Relaxed structures: Im-3m V(110) on Ia-3 Gd2O3(110)

12 cells of V(110) on 1 of Gd2O3(110), with [2-21] along [1-1-1]; the film is strained by +3.9% and +3.9% in the plane and −6.2% along its normal. The learned potential PET-MAD placed the film on the substrate, for up to three pairs of terminations. DFT then relaxed up to 6 Å on each side of the interface, with the rest of the substrate held and the rest of the film rigid, and the same atoms of each slab alone.

The interface (Gd40O60V72), relaxed in r2SCAN+rVV10:
172
Lattice="9.281 0 0 -3.0936 8.7502 0 0 0 43.2" pbc="T T F"
O 5.227 0.868 7.18
O 5.501 8.121 7.219
Gd 1.771 5.185 7.251
O 3.972 5.198 7.298
Gd 4.447 2.975 7.446
O -0.416 5.6 7.41
Gd -1.784 7.336 7.45
O 2.098 3.131 7.524
Gd 7.387 1.198 7.602
O 6.569 3.303 7.585
Gd 4.451 6.703 8.799
O -0.764 8.646 8.778
O 2.084 6.516 8.92
Gd -1.507 4.33 9.036
O -0.491 2.303 9.071
Gd 1.518 8.736 9.1
O 6.686 6.398 9.207
O 6.862 0.111 9.445
Gd 1.705 2.024 9.38
O 4.056 2.179 9.447
O 6.68 3.291 10.843
O 4.108 5.671 10.82
Gd -1.333 7.495 10.802
O -0.475 5.331 10.931
Gd 7.919 1.392 11.008
Gd 1.743 5.739 11.017
O 2.074 3.516 11.079
O 0.865 0.794 11.18
Gd 4.456 3.443 11.239
O 0.834 7.917 11.165
O 3.95 8.743 12.528
Gd 7.54 4.512 12.61
O -2.355 6.801 12.623
O 3.833 1.873 12.754
Gd 1.547 2.188 12.848
Gd 4.641 6.563 12.848
O -0.739 2.502 12.942
O 2.355 6.324 13.073
Gd 1.741 8.613 13.085
O 5.331 4.383 13.167
Gd 7.928 0.957 14.505
O 2.238 3.554 14.576
O -0.856 5.189 14.589
O 1.01 0.875 14.671
Gd 4.447 3.007 14.742
Gd -1.741 7.382 14.742
O 0.489 7.807 14.814
O 5.699 1.107 14.908
O 5.177 7.485 14.896
Gd 1.353 5.606 14.98
O 5.448 4.3 16.317
O 8.271 2.14 16.412
Gd 1.353 2.325 16.399
O 2.605 6.7 16.542
Gd 4.641 0 16.637
Gd -1.547 4.375 16.637
O 3.582 2.05 16.731
Gd 4.835 6.426 16.874
O -2.083 6.61 16.862
O 0.739 4.45 16.956
Gd 4.835 3.144 18.294
O 1.01 1.265 18.378
O 0.489 7.643 18.365
O 5.699 0.943 18.46
Gd 7.928 1.368 18.531
Gd 1.741 5.743 18.531
O 5.177 7.875 18.603
O 7.043 3.562 18.684
O 3.95 5.196 18.697
Gd -1.741 7.794 18.769
O 0.855 4.367 20.094
Gd 4.456 0.147 20.215
O 3.893 2.417 20.233
O 6.913 6.264 20.337
Gd 1.577 2.199 20.364
Gd 4.627 6.56 20.389
O 2.346 6.871 20.535
Gd -1.348 4.236 20.638
O 8.554 1.945 20.684
O 2.239 0.018 20.795
O 4.111 5.216 22.141
Gd 1.747 5.302 22.092
O 5.273 7.963 22.136
O 5.324 0.766 22.23
O 2.169 3.13 22.337
Gd -1.798 7.384 22.338
Gd 4.498 3.001 22.435
O 6.724 3.403 22.363
O -0.491 5.538 22.434
Gd 7.496 1.244 22.641
Gd 4.389 6.691 23.808
Gd 1.644 1.931 24.035
Gd -1.496 4.42 24.13
O 2.17 6.324 24.104
O -0.932 8.542 24.137
O 6.532 6.332 24.204
Gd 1.359 8.476 24.194
O -0.495 2.269 24.287
O 4.074 2.021 24.516
O 6.86 0.171 24.709
V 2.153 5.511 25.948
V 8.083 1.383 26.032
V 5.615 1.813 26.113
V 6.482 6.543 26.141
V -1.305 8.345 26.1
V 3.315 2.764 26.212
V 0.584 3.395 26.302
V 3.662 7.884 26.44
V 4.644 4.795 26.476
V -0.299 5.971 26.67
V 7.154 3.894 26.773
V 1.101 8.252 26.947
V 1.13 1.717 28.016
V 5.77 8.326 28.042
V 2.65 3.993 28.234
V 6.279 0.373 28.3
V 7.866 2.397 28.293
V 5.176 3.25 28.326
V 4.227 6.184 28.311
V 3.635 1.214 28.372
V 0.127 4.538 28.408
V -0.995 7.597 28.429
V 6.754 5.441 28.492
V 1.726 6.74 28.47
V 8.357 1.005 30.212
V 1.597 0.347 30.263
V 5.76 1.74 30.313
V 3.168 2.476 30.279
V 0.619 3.153 30.286
V 7.281 3.876 30.347
V 4.706 4.676 30.333
V 2.166 5.375 30.331
V -0.421 6.113 30.347
V 6.266 6.914 30.306
V 3.727 7.609 30.288
V 1.121 8.357 30.337
V 6.282 0.289 32.257
V 3.704 1.018 32.257
V 1.125 1.747 32.257
V 7.828 2.476 32.257
V 5.25 3.205 32.257
V 2.672 3.934 32.257
V 0.094 4.664 32.257
V 6.797 5.393 32.257
V 4.219 6.122 32.257
V 1.641 6.851 32.257
V -0.937 7.58 32.257
V 5.766 8.31 32.257
V 1.639 0.284 34.285
V 8.342 1.013 34.285
V 5.764 1.742 34.285
V 3.186 2.471 34.285
V 0.608 3.201 34.285
V 7.311 3.93 34.285
V 4.733 4.659 34.285
V 2.155 5.388 34.285
V -0.423 6.117 34.285
V 6.28 6.846 34.285
V 3.702 7.576 34.285
V 1.124 8.305 34.285
V 6.278 0.279 36.121
V 3.7 1.008 36.121
V 1.122 1.737 36.121
V 7.825 2.466 36.121
V 5.247 3.196 36.121
V 2.668 3.925 36.121
V 0.09 4.654 36.121
V 6.793 5.383 36.121
V 4.215 6.112 36.121
V 1.637 6.842 36.121
V -0.941 7.571 36.121
V 5.762 8.3 36.121

The strained slab of Im-3m V(110) alone (V72), relaxed in r2SCAN+rVV10:
72
Lattice="9.281 0 0 -3.0936 8.7502 0 0 0 23.04" pbc="T T F"
V 1.659 0.27 6.733
V 8.362 0.999 6.733
V 5.784 1.728 6.733
V 3.206 2.457 6.733
V 0.628 3.186 6.733
V 7.331 3.915 6.733
V 4.753 4.645 6.733
V 2.175 5.374 6.733
V -0.403 6.103 6.733
V 6.3 6.832 6.733
V 3.722 7.561 6.733
V 1.144 8.29 6.733
V 6.298 0.273 8.561
V 3.72 1.002 8.561
V 1.143 1.731 8.561
V 7.845 2.46 8.561
V 5.267 3.189 8.561
V 2.689 3.918 8.561
V 0.111 4.648 8.561
V 6.814 5.377 8.561
V 4.236 6.106 8.561
V 1.658 6.835 8.561
V -0.92 7.564 8.561
V 5.783 8.294 8.561
V 1.657 0.276 10.568
V 8.36 1.005 10.568
V 5.782 1.734 10.568
V 3.204 2.463 10.568
V 0.626 3.192 10.568
V 7.329 3.922 10.568
V 4.751 4.651 10.568
V 2.173 5.38 10.568
V -0.405 6.109 10.568
V 6.298 6.838 10.568
V 3.72 7.567 10.568
V 1.142 8.297 10.568
V 6.296 0.275 12.501
V 3.718 1.004 12.501
V 1.14 1.734 12.501
V 7.843 2.463 12.501
V 5.265 3.192 12.501
V 2.687 3.921 12.501
V 0.109 4.65 12.501
V 6.812 5.38 12.501
V 4.234 6.109 12.501
V 1.656 6.838 12.501
V -0.922 7.567 12.501
V 5.781 8.296 12.501
V 1.654 0.271 14.529
V 8.357 1 14.529
V 5.779 1.729 14.529
V 3.201 2.458 14.529
V 0.623 3.187 14.529
V 7.326 3.917 14.529
V 4.748 4.646 14.529
V 2.17 5.375 14.529
V -0.408 6.104 14.529
V 6.295 6.833 14.529
V 3.717 7.562 14.529
V 1.139 8.292 14.529
V 6.293 0.266 16.365
V 3.715 0.995 16.365
V 1.136 1.724 16.365
V 7.839 2.453 16.365
V 5.261 3.182 16.365
V 2.683 3.912 16.365
V 0.105 4.641 16.365
V 6.808 5.37 16.365
V 4.23 6.099 16.365
V 1.652 6.828 16.365
V -0.926 7.558 16.365
V 5.777 8.287 16.365

The interface (Gd40O60V72), relaxed in r2SCAN+rVV10:
172
Lattice="9.281 0 0 -3.0936 8.7502 0 0 0 43.2" pbc="T T F"
O 0.876 4.303 7.109
O 3.855 2.333 7.174
Gd 4.344 0.209 7.308
O 6.716 5.975 7.34
O 2.48 7.079 7.388
Gd 1.564 2.264 7.483
Gd 4.66 6.597 7.497
Gd -1.237 4.229 7.644
O 2.286 0.023 7.709
O -0.645 2.017 7.68
Gd 1.751 5.41 8.802
O 5.312 7.934 9.016
O 5.322 0.85 9.09
O 4.087 5.288 9.079
Gd -1.749 7.345 9.092
Gd 4.469 3.035 9.183
O 6.683 3.417 9.314
O -0.466 5.474 9.327
Gd 7.563 1.28 9.414
O 2.132 3.162 9.383
O -0.739 8.64 10.727
O 2.097 6.539 10.806
Gd 4.433 6.73 10.852
O -0.471 2.337 10.984
Gd 4.632 0 11.077
Gd -1.538 4.38 11.066
O 6.663 6.421 11.126
Gd 1.75 2.035 11.291
O 4.095 2.215 11.3
O 6.93 0.077 11.384
O 6.676 3.268 12.737
O 4.104 5.64 12.75
Gd -1.353 7.519 12.666
O -0.489 5.319 12.832
Gd 7.928 1.368 12.903
Gd 1.741 5.743 12.903
O 2.084 3.5 12.975
O 0.856 0.821 13.069
Gd 4.447 3.418 13.141
O 0.856 7.937 13.056
O 3.95 8.743 14.478
Gd 7.54 4.512 14.56
O -2.355 6.801 14.573
O 3.833 1.873 14.703
Gd 1.547 2.188 14.798
Gd 4.641 6.563 14.798
O -0.739 2.502 14.892
O 2.355 6.324 15.023
Gd 1.741 8.613 15.035
O 5.331 4.383 15.117
Gd 7.928 0.957 16.454
O 2.238 3.554 16.526
O -0.856 5.189 16.539
O 1.01 0.875 16.62
Gd 4.447 3.007 16.692
Gd -1.741 7.382 16.692
O 5.177 7.485 16.845
O 0.489 7.807 16.764
O 5.699 1.107 16.858
Gd 1.353 5.606 16.93
Gd 1.353 2.325 18.349
O 5.448 4.3 18.267
O 8.271 2.14 18.362
O 2.605 6.7 18.492
Gd 4.641 0 18.587
Gd -1.547 4.375 18.587
O 3.582 2.05 18.681
Gd 4.835 6.426 18.824
O -2.083 6.61 18.811
O 0.739 4.45 18.906
O 0.99 1.249 20.309
Gd 4.849 3.138 20.256
O 0.488 7.642 20.312
O 5.698 0.936 20.406
Gd 1.761 5.752 20.448
Gd 7.916 1.365 20.452
O 5.186 7.845 20.612
O 7.055 3.59 20.675
O 3.965 5.176 20.66
Gd -1.753 7.784 20.712
O 0.797 4.429 22.038
Gd 4.429 0.108 22.142
O 3.804 2.372 22.12
O 6.958 6.236 22.337
Gd 1.522 2.183 22.363
O 2.455 6.907 22.356
O 8.532 2.033 22.517
Gd 4.681 6.486 22.457
O 2.201 0.018 22.64
Gd -1.341 4.261 22.735
Gd 1.783 5.423 23.879
O 5.299 0.688 24.187
Gd 7.477 1.147 24.201
Gd -1.721 7.451 24.23
O 5.25 7.879 24.187
Gd 4.335 2.866 24.302
O 2.035 3.236 24.3
O 4.144 5.177 24.402
O -0.358 5.527 24.534
O 6.742 3.468 24.747
V 5.023 0.015 26.06
V 1.679 3.042 26.146
V -1.003 4.427 26.17
V 5.717 4.857 26.172
V 4.842 7.634 26.188
V 3.386 5.531 26.366
V 0.519 6.516 26.357
V 2.611 0.426 26.593
V 0.126 1.124 26.649
V 6.715 2.366 26.589
V -2.138 6.961 26.932
V 4.055 2.605 26.983
V 1.164 4.892 28.16
V 2.675 7.086 28.183
V 7.276 0.491 28.252
V -0.423 2.721 28.298
V 6.281 3.484 28.41
V -1.352 5.533 28.418
V 5.196 6.332 28.362
V 0.127 7.756 28.424
V 4.822 1.126 28.483
V 2.118 1.972 28.497
V 3.675 4.297 28.459
V -2.544 8.585 28.553
V -0.902 4.142 30.316
V 3.18 5.641 30.329
V 0.64 6.326 30.327
V 2.2 8.494 30.344
V 2.696 0.481 30.431
V 0.071 1.272 30.415
V 6.822 1.953 30.376
V 4.22 2.713 30.412
V 1.628 3.473 30.372
V 5.779 4.897 30.396
V -1.977 7.037 30.422
V 4.71 7.8 30.367
V 7.323 0.514 32.328
V 4.744 1.243 32.328
V 2.167 1.972 32.328
V -0.412 2.701 32.328
V 6.291 3.43 32.328
V 3.713 4.16 32.328
V 1.135 4.889 32.328
V -1.443 5.618 32.328
V 5.26 6.347 32.328
V 2.682 7.076 32.328
V 0.104 7.806 32.328
V -2.474 8.535 32.328
V 2.68 0.509 34.356
V 0.102 1.238 34.356
V 6.805 1.967 34.356
V 4.227 2.697 34.356
V 1.649 3.426 34.356
V -0.929 4.155 34.356
V 5.774 4.884 34.356
V 3.196 5.613 34.356
V 0.618 6.343 34.356
V -1.96 7.072 34.356
V 4.743 7.801 34.356
V 2.165 8.53 34.356
V 7.319 0.504 36.191
V 4.741 1.233 36.191
V 2.163 1.962 36.191
V -0.415 2.692 36.191
V 6.287 3.421 36.191
V 3.709 4.15 36.191
V 1.131 4.879 36.191
V -1.447 5.608 36.191
V 5.256 6.338 36.191
V 2.678 7.067 36.191
V 0.1 7.796 36.191
V -2.478 8.525 36.191
